Relaxed surfaces of PdPb (P63/mmc)

Miller indices refer to the conventional cell with roughly a = 4.3 Å, c = 5.6 Å. A slab's termination, or an adsorbate's site, needn't be the most stable one. Unless it was free, the lattice is the bulk crystal's, which may come from another functional.

A (11-22) slab (14 Pb and 14 Pd atoms), relaxed in r2SCAN:
28
Lattice="7.0263 0 0 0 7.3913 0 0 0 26.2856" pbc="T T F"
Pb 3.395 2.583 7.772
Pb 6.555 1.317 8.081
Pd 4.378 7.335 8.938
Pd 0.81 3.569 8.994
Pd 1.934 1.119 9.523
Pb 5.471 4.806 9.502
Pb 2.04 5.876 9.662
Pd 3.187 3.548 10.541
Pd 6.662 7.152 10.6
Pb 4.302 1.108 11.437
Pb 0.701 2.426 11.578
Pd 5.373 3.695 12.209
Pd 1.856 7.26 12.261
Pb 2.951 4.817 13.143
Pb 6.465 6.085 13.143
Pd 4.047 7.26 14.025
Pd 0.53 3.695 14.076
Pb 5.202 2.426 14.708
Pb 1.601 1.108 14.848
Pd 2.716 3.548 15.745
Pd 6.267 7.152 15.686
Pb 3.863 5.876 16.624
Pd 3.969 1.119 16.762
Pb 0.432 4.806 16.784
Pd 5.093 3.569 17.291
Pd 1.525 7.335 17.348
Pb 6.374 1.317 18.205
Pb 2.507 2.583 18.513

A (11-22) slab (14 Pb and 14 Pd atoms), relaxed in r2SCAN with the first 12 atoms held:
28
Lattice="7.0263 0 0 0 7.3913 0 0 0 25.4381" pbc="T T F"
Pd 4.435 0 10.6
Pd 0.921 3.696 10.6
Pb 5.543 4.928 11.448
Pb 2.03 6.159 11.448
Pd 6.652 0 12.295
Pd 3.139 3.696 12.295
Pb 4.247 1.232 13.143
Pb 0.734 2.464 13.143
Pd 1.843 0 13.99
Pd 5.356 3.696 13.99
Pb 2.951 4.928 14.838
Pb 6.465 6.159 14.838
Pd 3.426 3.823 7.471
Pd 6.939 7.264 7.471
Pb 1.009 4.866 7.987
Pb 4.522 6.221 7.987
Pd 5.7 3.736 8.958
Pd 2.187 7.351 8.958
Pb 6.817 1.257 9.766
Pb 3.304 2.439 9.766
Pd 0.54 3.742 15.777
Pd 4.053 7.345 15.777
Pb 1.777 1.241 16.576
Pb 5.29 2.454 16.576
Pd 6.457 0.054 17.238
Pd 2.944 3.641 17.238
Pb 1.078 5.444 18.097
Pb 4.591 5.643 18.097

A (10-10) slab (8 Pb and 8 Pd atoms), relaxed in r2SCAN:
16
Lattice="4.2674 0 0 0 5.582 0 0 0 27.9707" pbc="T T F"
Pb 0 4.187 7.405
Pd 2.134 2.796 8.538
Pd 2.134 5.577 8.538
Pb 0 1.396 9.651
Pb 2.134 4.187 10.96
Pd 0 0.017 12.136
Pd 0 2.774 12.136
Pb 2.134 1.396 13.401
Pb 0 4.187 14.57
Pd 2.134 2.808 15.835
Pd 2.134 5.565 15.835
Pb 0 1.396 17.01
Pb 2.134 4.187 18.32
Pd 0 0.005 19.432
Pd 0 2.786 19.432
Pb 2.134 1.396 20.566

A (21-30) slab (16 Pb and 16 Pd atoms), relaxed in r2SCAN:
32
Lattice="5.582 0 0 0 11.2904 0 0 0 25.129" pbc="T T F"
Pb 4.187 10.308 7.339
Pd 0 7.982 7.897
Pd 2.791 7.982 7.897
Pb 1.396 5.587 8.117
Pb 4.187 3.11 8.532
Pd 0.001 0.718 9.062
Pd 2.79 0.718 9.062
Pb 1.396 9.635 9.592
Pb 4.187 7.196 10.105
Pd 2.798 4.761 10.414
Pd 5.575 4.761 10.414
Pb 1.396 2.366 10.826
Pb 4.187 11.279 11.373
Pd 2.797 8.854 11.939
Pd 5.576 8.854 11.939
Pb 1.396 6.402 12.319
Pb 4.187 4.082 12.81
Pd 0.006 1.629 13.19
Pd 2.785 1.629 13.19
Pb 1.396 10.496 13.756
Pb 4.187 8.118 14.303
Pd 0.007 5.723 14.715
Pd 2.784 5.723 14.715
Pb 1.396 3.288 15.024
Pb 4.187 0.849 15.537
Pd 2.792 9.766 16.067
Pd 5.581 9.766 16.067
Pb 1.396 7.374 16.597
Pb 4.187 4.897 17.012
Pd 0 2.502 17.232
Pd 2.791 2.502 17.232
Pb 1.396 0.176 17.79

A (11-20) slab (14 Pb and 14 Pd atoms), relaxed in r2SCAN:
28
Lattice="5.582 0 0 0 7.3913 0 0 0 27.2221" pbc="T T F"
Pb 4.187 2.4 7.209
Pb 1.396 4.991 7.209
Pd 0 0 7.386
Pd 2.791 0 7.386
Pd 0 3.696 9.3
Pd 2.791 3.696 9.3
Pb 1.396 1.257 9.379
Pb 4.187 6.135 9.379
Pd 0 0 11.507
Pd 2.791 0 11.507
Pb 4.187 2.471 11.467
Pb 1.396 4.92 11.467
Pb 1.396 1.244 13.611
Pd 0 3.696 13.611
Pd 2.791 3.696 13.611
Pb 4.187 6.147 13.611
Pd 0 0 15.715
Pd 2.791 0 15.715
Pb 4.187 2.471 15.755
Pb 1.396 4.92 15.755
Pb 1.396 1.257 17.843
Pb 4.187 6.135 17.843
Pd 0 3.696 17.922
Pd 2.791 3.696 17.922
Pd 0 0 19.836
Pd 2.791 0 19.836
Pb 4.187 2.4 20.013
Pb 1.396 4.991 20.013
